Relaxed crystal structures

Mg7NiO8 (Fm-3m), relaxed in r2SCAN:
{"group": "Fm-3m", "cell": {"a": 8.396}, "sites": [["Ni", "4a", 0, 0, 0], ["Mg", "4b", 0.5, 0.5, 0.5], ["Mg", "24d", 0, 0.25, 0.25], ["O", "8c", 0.25, 0.25, 0.25], ["O", "24e", 0.2514, 0, 0]]}
